Relaxed structures from a DFT study of these cases:
- pinacolborane adsorbed on bare TiN(100)
- the reaction HBpin → C6H12BO2* + H* (by C-H scission, with the H going to the surface's N; HBpin = pinacolborane) on bare TiN(100)
- the reaction HBpin → B(pin)* + H* (HBpin = pinacolborane) on bare TiN(100)
- the reaction HBpin → C6H12BO2* + H* (by C-H scission, on the surface's metal atoms; HBpin = pinacolborane) on bare TiN(100)

They can include metastable forms and reference structures, such as a clean host or a free molecule. Learned potentials proposed many of the starting structures, and made any amorphous part.

A slab (BC6H13N52O2Ti52), relaxed in r2SCAN+rVV10 with the first 52 atoms held:
126
Lattice="10.77 0 0 0 10.77 0 0 0 27.5" pbc="T T F"
N 0 0 6
Ti 2.071 0.414 6
N 4.142 0.828 6
Ti 6.214 1.243 6
N 8.285 1.657 6
Ti 10.356 2.071 6
N 1.657 2.485 6
Ti 3.728 2.9 6
N 5.799 3.314 6
Ti 7.87 3.728 6
N 9.942 4.142 6
Ti 1.243 4.557 6
N 3.314 4.971 6
Ti 5.385 5.385 6
N 7.456 5.799 6
Ti 9.527 6.214 6
N 0.828 6.628 6
Ti 2.9 7.042 6
N 4.971 7.456 6
Ti 7.042 7.87 6
N 9.113 8.285 6
Ti 0.414 8.699 6
N 2.485 9.113 6
Ti 4.557 9.527 6
N 6.628 9.942 6
Ti 8.699 10.356 6
Ti 0 0 8.112
N 2.071 0.414 8.112
Ti 4.142 0.828 8.112
N 6.214 1.243 8.112
Ti 8.285 1.657 8.112
N 10.356 2.071 8.112
Ti 1.657 2.485 8.112
N 3.728 2.9 8.112
Ti 5.799 3.314 8.112
N 7.87 3.728 8.112
Ti 9.942 4.142 8.112
N 1.243 4.557 8.112
Ti 3.314 4.971 8.112
N 5.385 5.385 8.112
Ti 7.456 5.799 8.112
N 9.527 6.214 8.112
Ti 0.828 6.628 8.112
N 2.9 7.042 8.112
Ti 4.971 7.456 8.112
N 7.042 7.87 8.112
Ti 9.113 8.285 8.112
N 0.414 8.699 8.112
Ti 2.485 9.113 8.112
N 4.557 9.527 8.112
Ti 6.628 9.942 8.112
N 8.699 10.356 8.112
Ti 2.068 0.405 10.227
N 4.142 0.829 10.237
Ti 6.215 1.246 10.218
N 8.286 1.656 10.237
Ti 10.359 2.061 10.232
N 1.658 2.487 10.236
Ti 3.73 2.899 10.217
N 5.8 3.316 10.235
Ti 7.869 3.734 10.219
N 9.941 4.143 10.235
Ti 1.241 4.57 10.231
N 3.315 4.971 10.237
Ti 5.385 5.384 10.217
N 7.459 5.801 10.234
Ti 9.539 6.234 10.235
Ti 2.877 7.043 10.229
N 4.97 7.456 10.237
Ti 7.059 7.874 10.229
N 2.482 9.11 10.241
Ti 4.548 9.527 10.23
N 6.627 9.943 10.238
Ti 8.711 10.341 10.228
N 0.002 10.765 10.242
N 0.827 6.626 10.255
N 9.114 8.286 10.255
Ti 0.409 8.689 10.254
Ti 10.767 0.086 12.239
Ti 4.144 0.844 12.231
Ti 8.271 1.661 12.229
Ti 1.668 2.506 12.23
Ti 5.8 3.314 12.231
Ti 9.933 4.117 12.229
Ti 3.337 4.971 12.23
Ti 7.449 5.783 12.227
Ti 4.991 7.451 12.227
Ti 2.568 9.129 12.238
Ti 6.606 9.958 12.232
N 9.517 6.197 12.337
Ti 0.848 6.522 12.322
Ti 9.006 8.278 12.321
N 2.076 0.421 12.378
N 6.213 1.25 12.389
N 10.354 2.076 12.407
N 3.736 2.901 12.388
N 7.866 3.728 12.392
N 1.253 4.545 12.403
N 5.385 5.381 12.388
N 2.919 7.043 12.354
N 7.03 7.87 12.403
N 4.561 9.535 12.406
N 8.691 10.375 12.354
N 0.423 8.713 12.472
B 0.303 8.536 13.993
O 0.775 7.162 14.382
O 9.623 8.44 14.381
H 0.891 9.422 14.631
H 9.941 4.984 14.692
H 8.245 6.11 14.682
H 7.384 7.507 15.348
H 0.79 4.742 15.365
C 10.608 5.253 15.514
C 8.225 6.83 15.503
C 0.079 6.753 15.573
C 9.511 7.639 15.57
H 10.161 4.894 16.442
H 8.064 6.279 16.431
H 1.909 6.439 16.634
H 8.5 9.199 16.627
C 1.011 7.048 16.746
C 9.412 8.61 16.743
H 1.313 8.094 16.758
H 10.256 9.297 16.761
H 0.547 6.802 17.702
H 9.362 8.085 17.698

A slab (BC6H13N52O2Ti52), relaxed in r2SCAN+rVV10 with the first 52 atoms held:
126
Lattice="10.77 0 0 0 10.77 0 0 0 27.5" pbc="T T F"
N 0 0 6
Ti 2.071 0.414 6
N 4.142 0.828 6
Ti 6.214 1.243 6
N 8.285 1.657 6
Ti 10.356 2.071 6
N 1.657 2.485 6
Ti 3.728 2.9 6
N 5.799 3.314 6
Ti 7.87 3.728 6
N 9.942 4.142 6
Ti 1.243 4.557 6
N 3.314 4.971 6
Ti 5.385 5.385 6
N 7.456 5.799 6
Ti 9.527 6.214 6
N 0.828 6.628 6
Ti 2.9 7.042 6
N 4.971 7.456 6
Ti 7.042 7.87 6
N 9.113 8.285 6
Ti 0.414 8.699 6
N 2.485 9.113 6
Ti 4.557 9.527 6
N 6.628 9.942 6
Ti 8.699 10.356 6
Ti 0 0 8.112
N 2.071 0.414 8.112
Ti 4.142 0.828 8.112
N 6.214 1.243 8.112
Ti 8.285 1.657 8.112
N 10.356 2.071 8.112
Ti 1.657 2.485 8.112
N 3.728 2.9 8.112
Ti 5.799 3.314 8.112
N 7.87 3.728 8.112
Ti 9.942 4.142 8.112
N 1.243 4.557 8.112
Ti 3.314 4.971 8.112
N 5.385 5.385 8.112
Ti 7.456 5.799 8.112
N 9.527 6.214 8.112
Ti 0.828 6.628 8.112
N 2.9 7.042 8.112
Ti 4.971 7.456 8.112
N 7.042 7.87 8.112
Ti 9.113 8.285 8.112
N 0.414 8.699 8.112
Ti 2.485 9.113 8.112
N 4.557 9.527 8.112
Ti 6.628 9.942 8.112
N 8.699 10.356 8.112
N 0 -0.001 10.239
Ti 2.074 0.41 10.215
N 4.142 0.827 10.234
Ti 6.21 1.242 10.217
N 8.283 1.658 10.234
Ti 10.352 2.087 10.23
N 1.655 2.488 10.235
Ti 3.726 2.897 10.216
N 5.801 3.314 10.238
Ti 7.877 3.743 10.232
N 9.939 4.15 10.236
Ti 1.229 4.572 10.236
N 3.316 4.969 10.24
Ti 5.396 5.386 10.232
Ti 2.884 7.037 10.233
N 4.971 7.455 10.239
Ti 7.063 7.867 10.236
N 9.115 8.285 10.228
Ti 0.403 8.673 10.233
N 2.483 9.11 10.238
Ti 4.559 9.527 10.215
N 6.628 9.94 10.237
Ti 8.7 10.344 10.223
N 7.459 5.802 10.252
Ti 9.531 6.223 10.272
N 0.828 6.624 10.264
Ti 0.009 0.022 12.229
Ti 4.142 0.826 12.23
Ti 8.275 1.635 12.225
Ti 1.674 2.478 12.223
Ti 5.799 3.294 12.233
Ti 9.939 4.057 12.247
Ti 3.341 4.954 12.235
Ti 4.952 7.466 12.233
Ti 2.484 9.13 12.23
Ti 6.609 9.945 12.231
Ti 7.372 5.778 12.261
Ti 0.944 6.623 12.333
Ti 9.091 8.372 12.272
N 0.428 8.72 12.336
N 2.076 0.414 12.387
N 6.208 1.239 12.388
N 10.359 2.061 12.388
N 3.73 2.891 12.389
N 7.865 3.717 12.379
N 1.254 4.537 12.365
N 5.379 5.375 12.407
N 2.913 7.045 12.414
N 7.022 7.87 12.369
N 4.556 9.532 12.385
N 8.692 10.368 12.398
N 9.505 6.227 12.476
B 9.61 6.658 13.959
H 9.219 7.888 14.099
H 10.68 3.859 14.432
O 0.258 6.591 14.381
O 8.864 5.894 14.929
H 9.088 3.364 15.089
C 10.04 3.841 15.325
H 1.764 4.635 15.269
C 9.777 5.254 15.831
C 0.294 6.152 15.751
H 2.431 6.136 15.92
C 1.603 5.428 16
H 10.571 3.224 16.053
H 1.004 8.075 16.365
H 10.016 7.91 16.46
C 0.192 7.395 16.627
H 1.621 4.995 17.002
H 8.276 4.532 17.179
C 9.14 5.198 17.208
H 8.8 6.183 17.521
H 0.276 7.145 17.686
H 9.844 4.81 17.949

A slab (BC6H13N52O2Ti52), relaxed in r2SCAN+rVV10 with the first 52 atoms held:
126
Lattice="10.77 0 0 0 10.77 0 0 0 27.5" pbc="T T F"
N 0 0 6
Ti 2.071 0.414 6
N 4.142 0.828 6
Ti 6.214 1.243 6
N 8.285 1.657 6
Ti 10.356 2.071 6
N 1.657 2.485 6
Ti 3.728 2.9 6
N 5.799 3.314 6
Ti 7.87 3.728 6
N 9.942 4.142 6
Ti 1.243 4.557 6
N 3.314 4.971 6
Ti 5.385 5.385 6
N 7.456 5.799 6
Ti 9.527 6.214 6
N 0.828 6.628 6
Ti 2.9 7.042 6
N 4.971 7.456 6
Ti 7.042 7.87 6
N 9.113 8.285 6
Ti 0.414 8.699 6
N 2.485 9.113 6
Ti 4.557 9.527 6
N 6.628 9.942 6
Ti 8.699 10.356 6
Ti 0 0 8.112
N 2.071 0.414 8.112
Ti 4.142 0.828 8.112
N 6.214 1.243 8.112
Ti 8.285 1.657 8.112
N 10.356 2.071 8.112
Ti 1.657 2.485 8.112
N 3.728 2.9 8.112
Ti 5.799 3.314 8.112
N 7.87 3.728 8.112
Ti 9.942 4.142 8.112
N 1.243 4.557 8.112
Ti 3.314 4.971 8.112
N 5.385 5.385 8.112
Ti 7.456 5.799 8.112
N 9.527 6.214 8.112
Ti 0.828 6.628 8.112
N 2.9 7.042 8.112
Ti 4.971 7.456 8.112
N 7.042 7.87 8.112
Ti 9.113 8.285 8.112
N 0.414 8.699 8.112
Ti 2.485 9.113 8.112
N 4.557 9.527 8.112
Ti 6.628 9.942 8.112
N 8.699 10.356 8.112
Ti 2.059 0.412 10.23
N 4.14 0.829 10.237
Ti 6.222 1.236 10.228
N 8.286 1.653 10.242
Ti 10.354 2.047 10.232
N 1.657 2.486 10.236
Ti 3.729 2.902 10.217
N 5.799 3.313 10.237
Ti 7.87 3.72 10.233
N 9.942 4.14 10.234
Ti 1.246 4.556 10.216
N 3.314 4.972 10.235
Ti 5.382 5.387 10.218
N 7.455 5.797 10.241
Ti 9.524 6.226 10.225
N 0.825 6.631 10.239
Ti 2.895 7.04 10.217
N 4.972 7.458 10.238
Ti 7.056 7.881 10.236
N 9.112 8.284 10.234
Ti 0.394 8.712 10.239
N 2.485 9.113 10.24
Ti 4.565 9.53 10.23
N 6.631 9.942 10.248
Ti 8.708 10.347 10.252
N 0.002 10.768 10.263
Ti 4.122 0.838 12.232
Ti 8.262 1.734 12.242
Ti 1.663 2.511 12.227
Ti 5.782 3.314 12.232
Ti 9.948 4.162 12.224
Ti 3.314 4.974 12.231
Ti 7.446 5.776 12.236
Ti 0.842 6.624 12.231
Ti 4.971 7.444 12.232
Ti 2.505 9.1 12.235
Ti 0.113 0.036 12.334
N 10.355 2.085 12.345
Ti 9.112 8.195 12.278
N 0.433 8.689 12.347
Ti 6.532 9.942 12.254
N 2.084 0.425 12.414
N 6.206 1.249 12.37
N 3.728 2.908 12.387
N 7.865 3.73 12.41
N 1.246 4.557 12.39
N 5.379 5.385 12.388
N 9.531 6.202 12.403
N 2.899 7.037 12.388
N 7.023 7.863 12.37
N 4.548 9.524 12.406
N 8.69 10.347 12.433
B 8.92 10.058 13.909
H 8.99 8.771 14.1
O 10.221 10.596 14.41
O 7.918 10.63 14.774
H 9.297 2.387 14.862
H 0.277 2.252 15.04
C 10.091 1.998 15.503
C 10 0.489 15.679
C 8.54 0.019 16.059
H 1.28 0.402 16.299
H 7.593 1.956 16.276
H 9.126 8.699 16.281
H 10.031 2.5 16.471
C 0.312 0.028 16.639
H 0.364 9.712 16.684
C 7.74 1.04 16.847
H 7.496 9.092 16.835
C 8.526 9.45 16.794
H 6.759 0.623 17.078
H 0.131 0.417 17.644
H 8.237 1.285 17.788
H 8.898 9.555 17.814

A slab (BC6H13N52O2Ti52), relaxed in r2SCAN+rVV10 with the first 52 atoms held:
126
Lattice="10.77 0 0 0 10.77 0 0 0 27.5" pbc="T T F"
N 0 0 6
Ti 2.071 0.414 6
N 4.142 0.828 6
Ti 6.214 1.243 6
N 8.285 1.657 6
Ti 10.356 2.071 6
N 1.657 2.485 6
Ti 3.728 2.9 6
N 5.799 3.314 6
Ti 7.87 3.728 6
N 9.942 4.142 6
Ti 1.243 4.557 6
N 3.314 4.971 6
Ti 5.385 5.385 6
N 7.456 5.799 6
Ti 9.527 6.214 6
N 0.828 6.628 6
Ti 2.9 7.042 6
N 4.971 7.456 6
Ti 7.042 7.87 6
N 9.113 8.285 6
Ti 0.414 8.699 6
N 2.485 9.113 6
Ti 4.557 9.527 6
N 6.628 9.942 6
Ti 8.699 10.356 6
Ti 0 0 8.112
N 2.071 0.414 8.112
Ti 4.142 0.828 8.112
N 6.214 1.243 8.112
Ti 8.285 1.657 8.112
N 10.356 2.071 8.112
Ti 1.657 2.485 8.112
N 3.728 2.9 8.112
Ti 5.799 3.314 8.112
N 7.87 3.728 8.112
Ti 9.942 4.142 8.112
N 1.243 4.557 8.112
Ti 3.314 4.971 8.112
N 5.385 5.385 8.112
Ti 7.456 5.799 8.112
N 9.527 6.214 8.112
Ti 0.828 6.628 8.112
N 2.9 7.042 8.112
Ti 4.971 7.456 8.112
N 7.042 7.87 8.112
Ti 9.113 8.285 8.112
N 0.414 8.699 8.112
Ti 2.485 9.113 8.112
N 4.557 9.527 8.112
Ti 6.628 9.942 8.112
N 8.699 10.356 8.112
Ti 2.074 0.413 10.225
N 4.143 0.828 10.241
Ti 6.214 1.24 10.23
N 8.286 1.655 10.24
Ti 10.357 2.069 10.222
N 1.657 2.486 10.241
Ti 3.727 2.9 10.227
N 5.799 3.314 10.241
Ti 7.87 3.731 10.222
N 9.941 4.145 10.241
Ti 1.244 4.561 10.231
N 3.313 4.972 10.241
Ti 5.383 5.386 10.226
N 7.456 5.8 10.24
Ti 9.528 6.227 10.233
N 0.827 6.628 10.239
Ti 2.892 7.042 10.229
N 4.972 7.457 10.242
Ti 7.057 7.875 10.239
N 9.113 8.284 10.244
Ti 0.4 8.692 10.237
N 2.484 9.113 10.243
Ti 4.564 9.527 10.228
N 6.63 9.941 10.235
Ti 8.7 10.341 10.237
N 0.001 10.768 10.243
Ti 0.003 0.003 12.233
Ti 4.142 0.829 12.237
Ti 8.286 1.664 12.231
Ti 1.657 2.485 12.236
Ti 5.799 3.313 12.236
Ti 9.943 4.139 12.233
Ti 3.313 4.971 12.237
Ti 7.455 5.791 12.231
Ti 0.826 6.631 12.246
Ti 4.967 7.455 12.233
Ti 2.491 9.116 12.235
Ti 6.63 9.945 12.236
Ti 9.105 8.279 12.307
N 2.073 0.417 12.394
N 6.215 1.245 12.398
N 10.357 2.072 12.395
N 3.729 2.9 12.394
N 7.87 3.727 12.394
N 1.243 4.554 12.394
N 5.383 5.383 12.397
N 9.525 6.199 12.367
N 2.901 7.043 12.394
N 7.033 7.864 12.388
N 0.422 8.709 12.378
N 4.556 9.528 12.399
N 8.701 10.366 12.382
O 9.257 8.13 14.603
H 0.473 6.998 14.654
H 6.637 9.27 14.673
H 7.976 10.433 14.885
H 6.993 6.94 15.037
B 10.396 7.629 15.203
C 7.426 9.617 15.35
C 8.328 8.459 15.713
H 10.211 10.434 15.737
C 7.512 7.2 15.962
H 8.144 6.362 16.259
H 6.93 9.986 16.251
O 10.456 7.883 16.533
H 6.763 7.37 16.737
C 9.345 8.782 16.846
C 9.891 10.2 16.755
H 9.144 0.163 17.06
H 10.755 10.287 17.415
C 8.852 8.469 18.241
H 8.614 7.412 18.35
H 7.96 9.056 18.47
H 9.623 8.725 18.967

A slab (BC6H13N52O2Ti52), relaxed in r2SCAN+rVV10 with the first 52 atoms held:
126
Lattice="10.77 0 0 0 10.77 0 0 0 27.5" pbc="T T F"
N 0 0 6
Ti 2.071 0.414 6
N 4.142 0.828 6
Ti 6.214 1.243 6
N 8.285 1.657 6
Ti 10.356 2.071 6
N 1.657 2.485 6
Ti 3.728 2.9 6
N 5.799 3.314 6
Ti 7.87 3.728 6
N 9.942 4.142 6
Ti 1.243 4.557 6
N 3.314 4.971 6
Ti 5.385 5.385 6
N 7.456 5.799 6
Ti 9.527 6.214 6
N 0.828 6.628 6
Ti 2.9 7.042 6
N 4.971 7.456 6
Ti 7.042 7.87 6
N 9.113 8.285 6
Ti 0.414 8.699 6
N 2.485 9.113 6
Ti 4.557 9.527 6
N 6.628 9.942 6
Ti 8.699 10.356 6
Ti 0 0 8.112
N 2.071 0.414 8.112
Ti 4.142 0.828 8.112
N 6.214 1.243 8.112
Ti 8.285 1.657 8.112
N 10.356 2.071 8.112
Ti 1.657 2.485 8.112
N 3.728 2.9 8.112
Ti 5.799 3.314 8.112
N 7.87 3.728 8.112
Ti 9.942 4.142 8.112
N 1.243 4.557 8.112
Ti 3.314 4.971 8.112
N 5.385 5.385 8.112
Ti 7.456 5.799 8.112
N 9.527 6.214 8.112
Ti 0.828 6.628 8.112
N 2.9 7.042 8.112
Ti 4.971 7.456 8.112
N 7.042 7.87 8.112
Ti 9.113 8.285 8.112
N 0.414 8.699 8.112
Ti 2.485 9.113 8.112
N 4.557 9.527 8.112
Ti 6.628 9.942 8.112
N 8.699 10.356 8.112
N 0.001 0.004 10.25
Ti 2.059 0.396 10.238
N 4.139 0.824 10.241
Ti 6.214 1.242 10.217
N 8.283 1.656 10.235
Ti 10.356 2.06 10.224
N 1.658 2.486 10.238
Ti 3.731 2.895 10.216
N 5.799 3.312 10.235
Ti 7.866 3.729 10.218
N 9.94 4.143 10.235
Ti 1.243 4.564 10.227
N 3.314 4.972 10.237
Ti 5.385 5.382 10.217
N 7.457 5.799 10.238
Ti 9.528 6.228 10.226
N 0.826 6.631 10.24
Ti 2.891 7.056 10.236
N 4.973 7.455 10.241
Ti 7.053 7.87 10.238
Ti 0.419 8.71 10.244
N 2.485 9.112 10.249
Ti 4.545 9.523 10.23
N 6.63 9.939 10.237
Ti 8.721 10.349 10.237
N 9.117 8.287 10.257
Ti 4.145 0.837 12.233
Ti 8.257 1.664 12.228
Ti 1.675 2.509 12.231
Ti 5.796 3.312 12.231
Ti 9.932 4.124 12.227
Ti 3.328 4.971 12.23
Ti 7.455 5.781 12.234
Ti 0.831 6.529 12.235
Ti 4.995 7.446 12.238
Ti 6.608 9.945 12.227
Ti 10.738 0.13 12.312
N 2.085 0.433 12.345
Ti 9.042 8.251 12.282
Ti 2.565 9.099 12.29
N 8.686 10.356 12.346
N 6.213 1.244 12.392
N 10.346 2.091 12.405
N 3.734 2.898 12.388
N 7.862 3.727 12.389
N 1.246 4.549 12.403
N 5.386 5.377 12.388
N 9.526 6.199 12.36
N 2.903 7.021 12.375
N 7.04 7.862 12.421
N 0.422 8.712 12.399
N 4.563 9.528 12.411
B 0.571 8.943 13.893
H 1.813 8.803 14.216
O 0.185 10.321 14.346
O 10.398 8.094 14.608
H 8.265 10.47 14.776
H 9.101 1.216 15.132
C 8.922 0.196 15.487
H 8.008 8.472 15.594
C 10.264 10.258 15.611
C 10.146 8.691 15.89
H 0.392 1.29 16.34
C 8.768 8.239 16.341
H 8.425 0.259 16.456
H 8.78 7.158 16.485
H 1.439 8.414 16.528
C 0.348 0.238 16.625
H 1.366 10.622 16.653
H 0.346 7.081 16.905
C 0.431 8.168 16.861
H 8.488 8.707 17.287
H 10.688 0.174 17.627
H 0.289 8.566 17.867

A slab (BC6H13N52O2Ti52), relaxed in r2SCAN+rVV10 with the first 52 atoms held:
126
Lattice="10.77 0 0 0 10.77 0 0 0 27.5" pbc="T T F"
N 0 0 6
Ti 2.071 0.414 6
N 4.142 0.828 6
Ti 6.214 1.243 6
N 8.285 1.657 6
Ti 10.356 2.071 6
N 1.657 2.485 6
Ti 3.728 2.9 6
N 5.799 3.314 6
Ti 7.87 3.728 6
N 9.942 4.142 6
Ti 1.243 4.557 6
N 3.314 4.971 6
Ti 5.385 5.385 6
N 7.456 5.799 6
Ti 9.527 6.214 6
N 0.828 6.628 6
Ti 2.9 7.042 6
N 4.971 7.456 6
Ti 7.042 7.87 6
N 9.113 8.285 6
Ti 0.414 8.699 6
N 2.485 9.113 6
Ti 4.557 9.527 6
N 6.628 9.942 6
Ti 8.699 10.356 6
Ti 0 0 8.112
N 2.071 0.414 8.112
Ti 4.142 0.828 8.112
N 6.214 1.243 8.112
Ti 8.285 1.657 8.112
N 10.356 2.071 8.112
Ti 1.657 2.485 8.112
N 3.728 2.9 8.112
Ti 5.799 3.314 8.112
N 7.87 3.728 8.112
Ti 9.942 4.142 8.112
N 1.243 4.557 8.112
Ti 3.314 4.971 8.112
N 5.385 5.385 8.112
Ti 7.456 5.799 8.112
N 9.527 6.214 8.112
Ti 0.828 6.628 8.112
N 2.9 7.042 8.112
Ti 4.971 7.456 8.112
N 7.042 7.87 8.112
Ti 9.113 8.285 8.112
N 0.414 8.699 8.112
Ti 2.485 9.113 8.112
N 4.557 9.527 8.112
Ti 6.628 9.942 8.112
N 8.699 10.356 8.112
Ti 2.064 0.399 10.232
N 4.141 0.828 10.238
Ti 6.215 1.245 10.216
N 8.286 1.654 10.235
Ti 10.36 2.055 10.23
N 1.658 2.484 10.234
Ti 3.731 2.899 10.217
N 5.799 3.315 10.234
Ti 7.868 3.733 10.215
N 9.942 4.143 10.239
Ti 1.242 4.57 10.224
N 3.314 4.972 10.237
Ti 5.382 5.385 10.215
N 7.458 5.802 10.238
Ti 9.539 6.238 10.233
N 0.826 6.627 10.228
Ti 2.879 7.044 10.235
N 4.97 7.457 10.239
Ti 7.057 7.875 10.232
Ti 4.545 9.526 10.232
N 6.626 9.943 10.241
Ti 8.714 10.341 10.236
N 0.003 10.762 10.236
N 9.113 8.287 10.264
Ti 0.41 8.689 10.277
N 2.482 9.11 10.251
Ti 0.003 0.086 12.247
Ti 4.142 0.848 12.233
Ti 8.268 1.664 12.223
Ti 1.667 2.508 12.226
Ti 5.799 3.315 12.229
Ti 9.932 4.121 12.228
Ti 3.333 4.967 12.232
Ti 7.457 5.781 12.23
Ti 4.99 7.447 12.232
Ti 6.601 9.958 12.235
N 9.514 6.192 12.336
Ti 0.85 6.54 12.273
Ti 8.997 8.289 12.333
Ti 2.57 9.134 12.261
N 2.077 0.425 12.379
N 6.211 1.252 12.389
N 10.352 2.082 12.388
N 3.734 2.903 12.388
N 7.866 3.728 12.387
N 1.25 4.543 12.398
N 5.385 5.38 12.385
N 2.92 7.042 12.369
N 7.028 7.867 12.414
N 4.563 9.537 12.408
N 8.688 10.375 12.364
N 0.437 8.685 12.48
B 0.328 8.251 13.962
H 0.721 7.022 14.102
H 10.021 0.272 14.413
O 9.678 8.316 14.38
O 1.07 9.015 14.937
H 0.845 0.773 15.063
H 8.163 10.27 15.237
C 10.661 0.301 15.304
C 9.635 8.765 15.747
C 0.151 9.664 15.828
H 7.497 8.782 15.919
H 10.132 0.93 16.024
C 8.325 9.491 15.984
H 8.927 6.844 16.366
H 10.684 7.017 16.477
C 9.734 7.529 16.632
H 8.307 9.944 16.977
C 0.779 9.735 17.208
H 1.644 10.399 17.177
H 1.115 8.753 17.536
H 9.638 7.785 17.688
H 0.071 10.132 17.939

A slab (BC6H13N52O2Ti52), relaxed in r2SCAN+rVV10 with the first 52 atoms held:
126
Lattice="10.77 0 0 0 10.77 0 0 0 27.5" pbc="T T F"
N 0 0 6
Ti 2.071 0.414 6
N 4.142 0.828 6
Ti 6.214 1.243 6
N 8.285 1.657 6
Ti 10.356 2.071 6
N 1.657 2.485 6
Ti 3.728 2.9 6
N 5.799 3.314 6
Ti 7.87 3.728 6
N 9.942 4.142 6
Ti 1.243 4.557 6
N 3.314 4.971 6
Ti 5.385 5.385 6
N 7.456 5.799 6
Ti 9.527 6.214 6
N 0.828 6.628 6
Ti 2.9 7.042 6
N 4.971 7.456 6
Ti 7.042 7.87 6
N 9.113 8.285 6
Ti 0.414 8.699 6
N 2.485 9.113 6
Ti 4.557 9.527 6
N 6.628 9.942 6
Ti 8.699 10.356 6
Ti 0 0 8.112
N 2.071 0.414 8.112
Ti 4.142 0.828 8.112
N 6.214 1.243 8.112
Ti 8.285 1.657 8.112
N 10.356 2.071 8.112
Ti 1.657 2.485 8.112
N 3.728 2.9 8.112
Ti 5.799 3.314 8.112
N 7.87 3.728 8.112
Ti 9.942 4.142 8.112
N 1.243 4.557 8.112
Ti 3.314 4.971 8.112
N 5.385 5.385 8.112
Ti 7.456 5.799 8.112
N 9.527 6.214 8.112
Ti 0.828 6.628 8.112
N 2.9 7.042 8.112
Ti 4.971 7.456 8.112
N 7.042 7.87 8.112
Ti 9.113 8.285 8.112
N 0.414 8.699 8.112
Ti 2.485 9.113 8.112
N 4.557 9.527 8.112
Ti 6.628 9.942 8.112
N 8.699 10.356 8.112
Ti 2.061 0.414 10.229
N 4.139 0.831 10.237
Ti 6.222 1.236 10.224
N 8.283 1.667 10.236
Ti 10.352 2.063 10.23
N 1.656 2.488 10.236
Ti 3.728 2.906 10.217
N 5.799 3.315 10.24
Ti 7.864 3.756 10.223
N 9.941 4.143 10.24
Ti 1.241 4.557 10.215
N 3.32 4.973 10.235
Ti 5.413 5.393 10.218
N 7.456 5.802 10.235
Ti 9.498 6.21 10.226
N 0.826 6.626 10.237
Ti 2.906 7.037 10.215
N 4.972 7.455 10.242
Ti 7.049 7.857 10.244
N 9.111 8.279 10.24
Ti 0.405 8.699 10.226
N 2.488 9.111 10.237
Ti 4.573 9.529 10.235
N 10.767 10.766 10.244
N 6.63 9.938 10.256
Ti 8.694 10.35 10.264
Ti 0.117 0.013 12.244
Ti 4.117 0.85 12.232
Ti 8.277 1.771 12.221
Ti 1.656 2.507 12.232
Ti 5.779 3.32 12.234
Ti 9.955 4.166 12.238
Ti 3.311 4.968 12.226
Ti 0.858 6.623 12.226
Ti 4.971 7.429 12.239
Ti 9.138 8.165 12.234
Ti 2.51 9.099 12.232
Ti 6.478 9.926 12.292
N 2.082 0.422 12.405
N 6.21 1.257 12.358
N 10.355 2.071 12.392
N 3.725 2.907 12.388
N 7.87 3.72 12.373
N 1.248 4.558 12.388
N 5.368 5.38 12.363
N 9.546 6.209 12.37
N 2.902 7.034 12.386
N 7.045 7.877 12.366
N 0.419 8.695 12.384
N 4.536 9.522 12.418
Ti 7.437 5.769 12.455
N 8.733 10.36 12.523
B 8.51 10.3 13.919
H 7.449 5.748 14.228
O 7.198 10.206 14.424
O 9.441 10.309 14.943
H 8.08 7.896 15.477
H 6.335 8.006 15.526
H 8.092 1.751 15.619
C 7.293 9.895 15.847
C 7.248 8.385 15.987
H 5.197 10.065 16.234
C 8.697 10.51 16.183
H 6.056 0.839 16.316
C 8.642 1.243 16.417
H 9.659 1.635 16.429
C 6.123 10.548 16.551
H 7.255 8.086 17.036
H 9.614 8.763 17.062
C 9.433 9.808 17.304
H 8.164 1.484 17.368
H 10.393 10.297 17.472
H 6.215 10.43 17.632
H 8.856 9.861 18.23
